Relaxed structures: R-3m Sr3P2O8(01-12) on P-4m2 InGaSb2(100) [zincblende (110)]

3 cells of Sr3P2O8(01-12) on 4 of InGaSb2(100), with [20-2-1] along [010]; the film is strained by +0.5% and −3.4% in the plane and +1.2% along its normal. The learned potential PET-MAD placed the film on the substrate, for up to three pairs of terminations. DFT then relaxed up to 6 Å on each side of the interface, with the rest of the substrate held and the rest of the film rigid, and the same atoms of each slab alone.

The interface (20 Ga, 20 In, 120 O, 30 P, 40 Sb and 45 Sr atoms), relaxed in r2SCAN+rVV10:
275
Lattice="8.8893 0 0 0 12.7764 0 0 0 57.6" pbc="T T F"
Sb 4.442 1.559 6.901
Sb 8.887 1.559 6.901
Sb 4.442 7.947 6.901
Sb 8.887 7.947 6.901
Ga 2.219 2.757 7.761
Ga 6.664 2.757 7.761
Ga 2.219 9.146 7.761
Ga 6.664 9.146 7.761
In 0.003 0.079 9.334
In 4.447 0.079 9.334
In 0.003 6.468 9.334
In 4.447 6.468 9.334
Sb 2.222 4.736 9.494
Sb 6.666 4.736 9.494
Sb 2.222 11.124 9.494
Sb 6.666 11.124 9.494
Sb 0 1.708 11.662
Sb 4.445 1.708 11.662
Ga 2.222 3.194 11.662
Ga 6.667 3.194 11.662
Sb 0 8.096 11.662
Sb 4.445 8.096 11.662
Ga 2.222 9.582 11.662
Ga 6.667 9.582 11.662
In 0 0 13.884
In 4.445 0 13.884
Sb 2.222 4.681 13.884
Sb 6.667 4.681 13.884
In 0 6.388 13.884
In 4.445 6.388 13.884
Sb 2.222 11.069 13.884
Sb 6.667 11.069 13.884
Sb 0 1.708 16.106
Sb 4.445 1.708 16.106
Ga 2.222 3.194 16.106
Ga 6.667 3.194 16.106
Sb 0 8.096 16.106
Sb 4.445 8.096 16.106
Ga 2.222 9.582 16.106
Ga 6.667 9.582 16.106
In 0 0 18.329
In 4.445 0 18.329
Sb 2.222 4.681 18.329
Sb 6.667 4.681 18.329
In 0 6.388 18.329
In 4.445 6.388 18.329
Sb 2.222 11.069 18.329
Sb 6.667 11.069 18.329
Sb 0 1.708 20.551
Sb 4.445 1.708 20.551
Ga 2.222 3.194 20.551
Ga 6.667 3.194 20.551
Sb 0 8.096 20.551
Sb 4.445 8.096 20.551
Ga 2.222 9.582 20.551
Ga 6.667 9.582 20.551
Sb 6.687 4.745 22.737
Sb 2.17 4.756 22.708
In 4.462 12.704 22.738
In 4.435 6.414 22.786
Sb 2.196 11.042 22.783
Sb 6.696 11.007 22.79
In 8.873 12.767 22.755
In 8.868 6.516 22.905
Sb 4.433 1.812 24.827
Sb 8.845 1.779 24.945
Ga 2.196 3.238 24.861
Ga 6.64 3.305 24.964
Sb 4.42 8.206 24.995
Ga 2.138 9.628 25.066
Ga 6.718 9.598 25.083
Sb 0.008 8.009 25.338
In 4.416 5.989 26.615
In 8.791 12.357 26.621
In 4.438 12.612 26.714
Sb 2.342 4.252 27.25
Sb 2.234 11.05 27.323
Sb 6.624 4.436 27.354
In 0.105 5.884 27.429
Sb 6.525 10.931 27.407
O 0.131 6.088 29.641
O 2.542 6.744 29.591
O 5.37 1.982 29.691
O 8.447 10.593 29.789
Sr 4.471 4.528 30.027
Sr 1.581 9.067 30.033
Sr 7.389 0.355 30.116
O 3.22 0.798 30.399
P 1.5 6.017 30.444
O 6.451 9.089 30.432
P 4.493 1.485 30.846
O 1.997 4.598 30.773
P 7.588 9.979 30.899
O 7.909 2.292 31.528
O 6.477 4.422 31.578
O 4.854 6.471 31.611
O 0.475 0.103 31.651
O 5.371 0.537 31.738
Sr 7.391 6.831 31.654
O 3.455 8.637 31.673
O 2.034 10.842 31.665
Sr 1.549 2.339 31.768
O 4.083 2.705 31.763
O 1.166 6.769 31.757
O 8.519 9.118 31.816
Sr 4.516 10.886 31.816
O 7.01 11.143 31.771
P 7.375 3.463 32.371
P 4.329 7.646 32.452
P 1.399 11.973 32.48
O 8.561 4.243 32.954
O 2.498 0.043 33.148
O 5.497 8.418 33.103
Sr 1.581 8.886 33.442
Sr 7.507 0.381 33.461
O 6.522 2.85 33.533
Sr 4.623 4.612 33.479
O 3.456 7.01 33.579
O 0.524 11.329 33.597
O 2.421 3.12 34.021
O 8.315 7.333 34.009
O 5.388 11.612 34.038
Sr 4.336 1.279 34.144
Sr 1.335 5.564 34.129
Sr 7.3 9.788 34.156
O 0.392 1.688 34.5
O 6.308 5.9 34.549
O 3.363 10.187 34.501
P 1.537 2.48 35.135
P 7.45 6.724 35.141
P 4.495 10.989 35.143
O 6.355 1.085 35.83
O 4.806 3.288 35.826
O 3.392 5.344 35.83
O 1.843 7.547 35.826
O 0.429 9.603 35.83
O 7.769 11.806 35.826
Sr 7.335 3.449 35.919
Sr 4.372 7.708 35.919
Sr 1.409 11.967 35.919
O 2.396 1.549 36.014
O 0.973 3.6 36.02
O 8.322 5.808 36.014
O 6.899 7.859 36.02
O 5.359 10.066 36.014
O 3.936 12.117 36.02
P 7.216 0.161 36.709
P 4.253 4.419 36.709
P 1.29 8.678 36.709
O 8.357 0.971 37.332
O 5.394 5.23 37.332
O 2.431 9.489 37.332
Sr 4.411 1.346 37.67
Sr 1.448 5.605 37.67
Sr 7.375 9.864 37.67
O 3.369 3.791 37.814
O 0.406 8.05 37.814
O 6.332 12.309 37.814
O 8.206 4.072 38.282
O 5.242 8.331 38.282
O 2.279 12.59 38.282
Sr 1.239 2.257 38.428
Sr 7.165 6.516 38.428
Sr 4.202 10.775 38.428
O 6.186 2.626 38.771
O 3.223 6.885 38.771
O 0.26 11.144 38.771
P 7.326 3.442 39.39
P 4.363 7.701 39.39
P 1.399 11.959 39.39
O 4.676 0 40.08
O 3.262 2.057 40.084
O 1.713 4.259 40.08
O 0.299 6.316 40.084
O 7.64 8.518 40.08
O 6.225 10.574 40.084
Sr 7.205 0.162 40.173
Sr 4.242 4.42 40.173
Sr 1.279 8.679 40.173
O 0.843 0.312 40.274
O 8.192 2.52 40.268
O 6.769 4.571 40.274
O 5.229 6.779 40.268
O 3.806 8.83 40.274
O 2.266 11.038 40.268
P 4.123 1.132 40.963
P 1.16 5.391 40.963
P 7.086 9.65 40.963
O 5.264 1.942 41.586
O 2.301 6.201 41.586
O 8.227 10.46 41.586
Sr 1.319 2.317 41.924
Sr 7.245 6.576 41.924
Sr 4.282 10.835 41.924
O 3.239 0.504 42.068
O 0.276 4.763 42.068
O 6.202 9.021 42.068
O 8.076 0.785 42.536
O 5.113 5.044 42.536
O 2.15 9.303 42.536
Sr 7.035 3.229 42.682
Sr 4.072 7.487 42.682
Sr 1.109 11.746 42.682
O 3.093 3.598 43.025
O 0.13 7.857 43.025
O 6.056 12.116 43.025
P 7.196 0.154 43.644
P 4.233 4.413 43.644
P 1.27 8.672 43.644
O 1.584 0.972 44.334
O 0.169 3.028 44.338
O 7.51 5.231 44.334
O 6.095 7.287 44.338
O 4.547 9.489 44.334
O 3.132 11.546 44.338
Sr 4.112 1.133 44.427
Sr 1.149 5.392 44.427
Sr 7.075 9.651 44.427
O 6.639 1.284 44.528
O 5.099 3.492 44.522
O 3.676 5.542 44.528
O 2.136 7.75 44.522
O 0.713 9.801 44.528
O 8.062 12.009 44.522
P 1.03 2.103 45.218
P 6.957 6.362 45.218
P 3.994 10.621 45.218
O 2.168 2.902 45.851
O 8.095 7.161 45.851
O 5.131 11.42 45.851
Sr 7.115 3.293 46.241
Sr 4.152 7.552 46.241
Sr 1.189 11.811 46.241
O 0.142 1.475 46.324
O 6.068 5.734 46.324
O 3.105 9.992 46.324
O 4.97 1.788 46.787
O 2.007 6.047 46.787
O 7.933 10.305 46.787
Sr 3.931 4.212 46.879
Sr 0.968 8.47 46.879
Sr 6.894 12.729 46.879
O 2.989 0.315 47.302
O 0.026 4.573 47.302
O 5.952 8.832 47.302
P 4.127 1.137 47.931
P 1.164 5.396 47.931
P 7.09 9.654 47.931
O 7.335 1.871 48.538
O 4.372 6.13 48.538
O 1.409 10.389 48.538
Sr 1.009 2.213 48.569
Sr 6.935 6.471 48.569
Sr 3.972 10.73 48.569
O 5.05 0.199 48.72
O 2.087 4.458 48.72
O 8.013 8.717 48.72
O 3.546 2.283 48.774
O 0.583 6.541 48.774
O 6.509 10.8 48.774
O 6.163 4.07 48.857
O 3.2 8.329 48.857
O 0.236 12.588 48.857
P 6.99 2.97 49.61
P 4.026 7.229 49.61
P 1.063 11.488 49.61
O 8.319 3.485 50.128
O 5.356 7.744 50.128
O 2.393 12.003 50.128
Sr 4.066 4.18 50.236
Sr 1.103 8.439 50.236
Sr 7.029 12.698 50.236
O 6.083 2.358 50.695
O 3.12 6.617 50.695
O 0.157 10.876 50.695

The strained slab of R-3m Sr3P2O8(01-12) alone (120 O, 30 P and 45 Sr atoms), relaxed in r2SCAN+rVV10:
195
Lattice="8.8893 0 0 0 12.7764 0 0 0 34.56" pbc="T T F"
O 5.351 2.207 6.767
O 2.387 6.466 6.767
O 8.314 10.725 6.766
Sr 7.378 0.392 7.214
Sr 4.415 4.651 7.214
Sr 1.452 8.909 7.214
O 3.127 1.073 7.341
O 0.165 5.331 7.341
O 6.091 9.59 7.341
P 4.453 1.598 7.858
P 1.49 5.857 7.858
P 7.416 10.116 7.858
O 5.29 0.51 8.616
O 2.328 4.769 8.616
O 8.254 9.028 8.616
O 0.47 0.116 8.733
O 7.895 2.288 8.683
O 6.396 4.375 8.732
O 4.932 6.547 8.683
O 3.433 8.634 8.732
O 1.968 10.805 8.683
Sr 1.541 2.369 8.904
O 4.104 2.703 8.921
Sr 7.467 6.627 8.904
O 1.14 6.962 8.921
Sr 4.504 10.886 8.904
O 7.067 11.221 8.921
P 7.316 3.437 9.524
P 4.353 7.696 9.524
P 1.39 11.955 9.524
O 2.531 0 10.151
O 8.457 4.259 10.151
O 5.494 8.518 10.151
Sr 7.516 0.37 10.573
Sr 4.553 4.629 10.573
Sr 1.589 8.888 10.573
O 6.471 2.789 10.666
O 3.507 7.048 10.666
O 0.544 11.307 10.666
O 2.417 3.108 11.138
O 8.344 7.367 11.138
O 5.38 11.626 11.138
Sr 4.327 1.284 11.213
Sr 1.364 5.542 11.213
Sr 7.29 9.801 11.212
O 0.397 1.674 11.598
O 6.323 5.932 11.598
O 3.36 10.191 11.598
P 1.53 2.475 12.243
P 7.456 6.734 12.243
P 4.493 10.993 12.243
O 6.346 1.083 12.931
O 4.798 3.286 12.927
O 3.383 5.342 12.931
O 1.835 7.545 12.927
O 0.42 9.601 12.931
O 7.761 11.804 12.927
Sr 7.326 3.447 13.02
Sr 4.363 7.706 13.02
Sr 1.4 11.965 13.02
O 2.387 1.547 13.116
O 0.964 3.598 13.121
O 8.313 5.806 13.116
O 6.89 7.857 13.121
O 5.35 10.065 13.116
O 3.927 12.116 13.121
P 7.208 0.159 13.811
P 4.245 4.418 13.811
P 1.282 8.676 13.811
O 8.349 0.969 14.433
O 5.386 5.228 14.433
O 2.423 9.487 14.433
Sr 4.403 1.344 14.772
Sr 1.44 5.603 14.772
Sr 7.366 9.862 14.772
O 3.36 3.789 14.915
O 0.397 8.048 14.915
O 6.323 12.307 14.915
O 8.197 4.071 15.384
O 5.234 8.329 15.384
O 2.271 12.588 15.384
Sr 1.23 2.255 15.53
Sr 7.157 6.514 15.53
Sr 4.194 10.773 15.53
O 6.178 2.625 15.873
O 3.215 6.883 15.873
O 0.252 11.142 15.873
P 7.317 3.44 16.491
P 4.354 7.699 16.491
P 1.391 11.957 16.491
O 3.253 2.055 17.186
O 1.705 4.257 17.181
O 0.29 6.314 17.186
O 7.631 8.516 17.181
O 6.217 10.572 17.186
O 4.668 12.775 17.181
Sr 7.197 0.16 17.274
Sr 4.233 4.418 17.274
Sr 1.27 8.677 17.274
O 0.834 0.31 17.375
O 8.184 2.518 17.37
O 6.761 4.569 17.375
O 5.221 6.777 17.37
O 3.797 8.828 17.375
O 2.257 11.036 17.37
P 4.115 1.13 18.065
P 1.152 5.389 18.065
P 7.078 9.648 18.065
O 5.256 1.94 18.687
O 2.293 6.199 18.687
O 8.219 10.458 18.687
Sr 1.31 2.316 19.026
Sr 7.236 6.574 19.026
Sr 4.273 10.833 19.026
O 3.231 0.502 19.17
O 0.267 4.761 19.17
O 6.194 9.02 19.17
O 8.067 0.783 19.638
O 5.104 5.042 19.638
O 2.141 9.301 19.638
Sr 7.027 3.227 19.784
Sr 4.064 7.486 19.784
Sr 1.101 11.744 19.784
O 3.085 3.596 20.127
O 0.122 7.855 20.127
O 6.048 12.114 20.127
P 7.187 0.152 20.745
P 4.224 4.411 20.745
P 1.261 8.67 20.745
O 1.575 0.97 21.436
O 0.161 3.026 21.439
O 7.501 5.229 21.436
O 6.087 7.285 21.439
O 4.538 9.488 21.436
O 3.124 11.544 21.439
Sr 4.104 1.131 21.529
Sr 1.14 5.39 21.529
Sr 7.067 9.649 21.529
O 6.631 1.282 21.629
O 5.091 3.49 21.624
O 3.667 5.541 21.629
O 2.128 7.749 21.624
O 0.704 9.799 21.629
O 8.054 12.007 21.624
P 1.022 2.101 22.319
P 6.948 6.36 22.319
P 3.985 10.619 22.319
O 2.16 2.9 22.952
O 8.086 7.159 22.952
O 5.123 11.418 22.952
Sr 7.107 3.291 23.343
Sr 4.144 7.55 23.343
Sr 1.181 11.809 23.343
O 0.134 1.473 23.426
O 6.06 5.732 23.426
O 3.097 9.991 23.426
O 4.962 1.786 23.889
O 1.999 6.045 23.889
O 7.925 10.303 23.889
Sr 3.922 4.21 23.981
Sr 0.959 8.469 23.981
Sr 6.886 12.727 23.981
O 2.98 0.313 24.404
O 0.017 4.572 24.404
O 5.944 8.83 24.404
P 4.119 1.135 25.033
P 1.156 5.394 25.033
P 7.082 9.652 25.033
O 7.327 1.869 25.64
O 4.364 6.128 25.64
O 1.401 10.387 25.64
Sr 1 2.211 25.671
Sr 6.926 6.47 25.671
Sr 3.963 10.728 25.671
O 5.041 0.197 25.821
O 2.078 4.456 25.821
O 8.004 8.715 25.821
O 3.537 2.281 25.876
O 0.574 6.539 25.876
O 6.5 10.798 25.876
O 6.154 4.068 25.958
O 3.191 8.327 25.958
O 0.228 12.586 25.958
P 6.981 2.968 26.712
P 4.018 7.227 26.712
P 1.055 11.486 26.712
O 8.311 3.483 27.229
O 5.348 7.742 27.229
O 2.385 12.001 27.229
Sr 4.057 4.178 27.338
Sr 1.094 8.437 27.338
Sr 7.021 12.696 27.338
O 6.074 2.356 27.797
O 3.111 6.615 27.797
O 0.148 10.874 27.797

The interface (20 Ga, 20 In, 120 O, 30 P, 40 Sb and 45 Sr atoms), relaxed in r2SCAN+rVV10:
275
Lattice="8.8893 0 0 0 12.7764 0 0 0 57.6" pbc="T T F"
Sb 2.215 4.46 6.937
Sb 6.66 4.46 6.937
Sb 2.215 10.848 6.937
Sb 6.66 10.848 6.937
In 4.438 5.939 7.688
In 8.882 5.939 7.688
In 4.438 12.327 7.688
In 8.882 12.327 7.688
Ga 2.228 3.246 9.32
Ga 6.672 3.246 9.32
Ga 2.228 9.634 9.32
Ga 6.672 9.634 9.32
Sb 0.003 1.752 9.38
Sb 4.448 1.752 9.38
Sb 0.003 8.14 9.38
Sb 4.448 8.14 9.38
In 0 0 11.597
In 4.445 0 11.597
Sb 2.222 4.681 11.597
Sb 6.667 4.681 11.597
In 0 6.388 11.597
In 4.445 6.388 11.597
Sb 2.222 11.069 11.597
Sb 6.667 11.069 11.597
Sb 0 1.708 13.819
Sb 4.445 1.708 13.819
Ga 2.222 3.194 13.819
Ga 6.667 3.194 13.819
Sb 0 8.096 13.819
Sb 4.445 8.096 13.819
Ga 2.222 9.582 13.819
Ga 6.667 9.582 13.819
In 0 0 16.042
In 4.445 0 16.042
Sb 2.222 4.681 16.042
Sb 6.667 4.681 16.042
In 0 6.388 16.042
In 4.445 6.388 16.042
Sb 2.222 11.069 16.042
Sb 6.667 11.069 16.042
Sb 0 1.708 18.264
Sb 4.445 1.708 18.264
Ga 2.222 3.194 18.264
Ga 6.667 3.194 18.264
Sb 0 8.096 18.264
Sb 4.445 8.096 18.264
Ga 2.222 9.582 18.264
Ga 6.667 9.582 18.264
In 0 0 20.486
In 4.445 0 20.486
Sb 2.222 4.681 20.486
Sb 6.667 4.681 20.486
In 0 6.388 20.486
In 4.445 6.388 20.486
Sb 2.222 11.069 20.486
Sb 6.667 11.069 20.486
Sb 8.871 1.694 22.735
Ga 2.208 3.161 22.667
Ga 6.657 3.201 22.738
Sb 0.009 8.107 22.699
Ga 2.245 9.575 22.672
Ga 6.656 9.579 22.677
Sb 4.435 1.69 22.756
Sb 4.448 8.046 22.76
Sb 6.641 11.194 24.829
Sb 2.139 4.673 24.883
Sb 2.199 11.124 24.851
Sb 6.73 4.623 25.018
In 4.463 6.249 24.967
In 8.83 6.472 24.975
In 0.007 0.096 25.058
In 4.405 0.109 25.112
Ga 6.611 9.145 26.443
Ga 2.103 9.088 26.508
Ga 2.194 2.75 26.698
Ga 6.785 3.053 27.241
Sb 4.407 7.92 27.242
Sb 8.751 7.937 27.389
Sb 0.051 1.451 27.545
Sb 4.45 1.68 27.479
O 7.169 3.866 28.987
O 4.27 11.503 29.74
O 1.473 7.418 29.806
Sr 0.456 5.015 29.948
Sr 6.28 0.291 29.963
O 5.223 5.079 30.088
Sr 3.419 9.06 30.153
P 6.269 4.017 30.304
O 8.505 9.111 30.288
O 2.303 0.264 30.391
O 5.683 2.642 30.693
P 0.553 8.061 30.862
P 3.452 12.169 30.855
O 7.271 4.501 31.401
O 8.149 0.759 31.543
O 0.75 2.853 31.504
Sr 3.235 2.538 31.593
O 2.318 4.96 31.563
O 8.702 6.887 31.582
O 5.339 9.198 31.629
O 6.77 11.316 31.623
O 4.413 0.283 31.732
Sr 6.185 6.837 31.733
O 3.746 7.111 31.664
Sr 0.372 11.196 31.727
O 2.909 11.041 31.786
O 1.43 8.784 31.923
P 0.159 1.713 32.346
P 3.201 5.896 32.411
P 6.205 10.156 32.453
O 1.289 0.922 33.041
O 4.373 5.085 33.003
O 7.345 9.384 33.124
Sr 6.338 0.409 33.434
Sr 0.406 4.718 33.362
O 8.139 2.346 33.457
Sr 3.393 8.989 33.462
O 2.303 6.442 33.564
O 5.298 10.785 33.559
O 4.193 2.048 33.954
O 7.18 6.243 33.992
O 1.241 10.559 34
Sr 0.219 8.075 34.12
Sr 3.127 12.353 34.106
Sr 6.114 3.84 34.151
O 2.151 3.44 34.501
O 5.154 7.674 34.468
O 8.097 11.97 34.505
P 3.311 2.645 35.097
P 6.298 6.888 35.103
P 0.354 11.158 35.111
O 6.599 1.819 35.791
O 8.147 4.022 35.795
O 0.673 6.078 35.791
O 2.221 8.28 35.795
O 3.636 10.337 35.791
O 5.184 12.539 35.795
Sr 0.238 1.658 35.884
Sr 3.201 5.917 35.884
Sr 6.164 10.176 35.884
O 2.765 1.507 35.985
O 4.188 3.558 35.979
O 5.728 5.766 35.985
O 7.151 7.817 35.979
O 8.691 10.025 35.985
O 1.225 12.076 35.979
P 6.046 0.688 36.675
P 0.119 4.946 36.675
P 3.083 9.205 36.675
O 1.26 4.136 37.297
O 4.224 8.395 37.297
O 7.187 12.654 37.297
Sr 6.204 3.761 37.635
Sr 0.278 8.02 37.635
Sr 3.241 12.279 37.635
O 5.161 1.316 37.779
O 8.124 5.575 37.779
O 2.198 9.833 37.779
O 1.109 1.035 38.248
O 4.072 5.293 38.248
O 7.035 9.552 38.248
Sr 3.031 2.85 38.394
Sr 5.994 7.109 38.394
Sr 0.068 11.367 38.394
O 7.979 2.481 38.736
O 2.052 6.739 38.736
O 5.016 10.998 38.736
P 0.229 1.665 39.355
P 3.192 5.924 39.355
P 6.155 10.183 39.355
O 3.506 0.848 40.045
O 5.054 3.05 40.049
O 6.469 5.106 40.045
O 8.018 7.309 40.049
O 0.543 9.365 40.045
O 2.091 11.568 40.049
Sr 6.034 0.687 40.138
Sr 0.108 4.945 40.138
Sr 3.071 9.204 40.138
O 8.561 0.536 40.239
O 1.095 2.587 40.233
O 2.635 4.795 40.239
O 4.058 6.846 40.233
O 5.598 9.053 40.239
O 7.021 11.104 40.233
P 5.916 3.975 40.929
P 8.879 8.234 40.929
P 2.953 12.493 40.929
O 7.057 3.165 41.551
O 1.131 7.423 41.551
O 4.094 11.682 41.551
Sr 3.111 2.79 41.889
Sr 6.074 7.048 41.889
Sr 0.148 11.307 41.889
O 2.068 0.344 42.033
O 5.031 4.603 42.033
O 7.995 8.862 42.033
O 6.905 0.063 42.502
O 0.979 4.322 42.502
O 3.942 8.581 42.502
Sr 8.828 1.878 42.648
Sr 2.902 6.137 42.648
Sr 5.865 10.396 42.648
O 4.886 1.509 42.99
O 7.849 5.768 42.99
O 1.923 10.027 42.99
P 6.025 0.694 43.609
P 0.099 4.953 43.609
P 3.062 9.211 43.609
O 1.961 2.079 44.303
O 3.376 4.135 44.299
O 4.925 6.338 44.303
O 6.339 8.394 44.299
O 7.888 10.597 44.303
O 0.413 12.653 44.299
Sr 5.904 3.974 44.392
Sr 8.867 8.233 44.392
Sr 2.941 12.492 44.392
O 6.892 1.615 44.488
O 8.431 3.823 44.493
O 0.965 5.874 44.488
O 2.505 8.082 44.493
O 3.929 10.133 44.488
O 5.468 12.341 44.493
P 2.823 3.004 45.183
P 5.786 7.262 45.183
P 8.749 11.521 45.183
O 3.961 2.205 45.816
O 6.924 6.464 45.816
O 0.998 10.723 45.816
Sr 0.018 1.814 46.207
Sr 2.982 6.072 46.207
Sr 5.945 10.331 46.207
O 1.934 3.632 46.289
O 4.898 7.891 46.289
O 7.861 12.15 46.289
Sr 5.723 0.895 46.845
O 6.763 3.319 46.752
Sr 8.686 5.154 46.845
O 0.836 7.578 46.752
Sr 2.76 9.413 46.845
O 3.8 11.837 46.752
O 1.818 0.534 47.267
O 4.781 4.792 47.267
O 7.744 9.051 47.267
P 5.92 3.97 47.896
P 8.883 8.229 47.896
P 2.957 12.488 47.896
Sr 2.801 2.894 48.535
O 0.239 3.236 48.504
Sr 5.764 7.153 48.535
O 3.202 7.495 48.504
Sr 8.727 11.412 48.535
O 6.165 11.754 48.504
O 3.879 0.649 48.685
O 5.338 2.824 48.739
O 6.842 4.908 48.685
O 8.301 7.083 48.739
O 0.916 9.167 48.685
O 2.375 11.342 48.739
O 7.955 1.037 48.822
O 2.029 5.296 48.822
O 4.992 9.555 48.822
P 8.782 2.137 49.575
P 2.856 6.396 49.575
P 5.819 10.655 49.575
O 1.222 1.622 50.093
O 4.186 5.881 50.093
O 7.149 10.139 50.093
Sr 5.858 0.927 50.202
Sr 8.821 5.186 50.202
Sr 2.895 9.444 50.202
O 7.875 2.749 50.661
O 1.949 7.008 50.661
O 4.912 11.267 50.661
